Relaxed crystal structures

KGa (Pnma), relaxed in r2SCAN:
{"group": "Pnma", "cell": {"a": 10.043, "b": 4.47, "c": 6.398}, "sites": [["K", "4c", 0.1745, 0.25, 0.0653], ["Ga", "4c", 0.0185, 0.25, 0.5623]]}

KTl (Fd-3m), relaxed in r2SCAN:
{"group": "Fd-3m", "origin": 1, "cell": {"a": 8.082}, "sites": [["Tl", "8a", 0, 0, 0], ["K", "8b", 0.5, 0.5, 0.5]]}

K2AuBi (Cmcm), relaxed in r2SCAN:
{"group": "Cmcm", "cell": {"a": 10.712, "b": 7.886, "c": 6.719}, "sites": [["K", "8g", 0.3307, 0.1814, 0.25], ["Au", "4a", 0, 0, 0], ["Bi", "4c", 0, 0.276, 0.25]]}

KHg2Tl (P63/mmc), relaxed in r2SCAN:
{"group": "P6_3/mmc", "cell": {"a": 5.336, "c": 10.067}, "sites": [["Tl", "2a", 0, 0, 0], ["K", "2c", "1/3", "2/3", 0.25], ["Hg", "4f", "1/3", "2/3", 0.5943]]}

KAu2Bi (P63/mmc), relaxed in r2SCAN:
{"group": "P6_3/mmc", "cell": {"a": 4.953, "c": 11.555}, "sites": [["Bi", "2a", 0, 0, 0], ["K", "2c", "1/3", "2/3", 0.25], ["Au", "4f", "1/3", "2/3", 0.5414]]}

KAuTl2 (P63/mmc), no spin, relaxed in r2SCAN:
{"group": "P6_3/mmc", "cell": {"a": 4.901, "c": 11.565}, "sites": [["Au", "2a", 0, 0, 0], ["K", "2c", "1/3", "2/3", 0.25], ["Tl", "4f", "1/3", "2/3", 0.5793]]}

KAuTl2 (P63/mmc), relaxed in r2SCAN:
{"group": "P6_3/mmc", "cell": {"a": 4.902, "c": 11.563}, "sites": [["Au", "2a", 0, 0, 0], ["K", "2c", "1/3", "2/3", 0.25], ["Tl", "4f", "1/3", "2/3", 0.5793]]}

KAu2Bi (P63/mmc), no spin, relaxed in r2SCAN:
{"group": "P6_3/mmc", "cell": {"a": 4.95, "c": 11.598}, "sites": [["K", "2c", "1/3", "2/3", 0.25], ["Au", "4f", "1/3", "2/3", 0.5419], ["Bi", "2a", 0, 0, 0]]}

KAu2Bi (Pmmn), relaxed in r2SCAN:
{"group": "Pmmn", "origin": 2, "cell": {"a": 4.959, "b": 7.346, "c": 6.541}, "sites": [["K", "2a", 0.25, 0.25, 0.116], ["Au", "4e", 0.25, 0.057, 0.5678], ["Bi", "2b", 0.25, 0.75, 0.289]]}
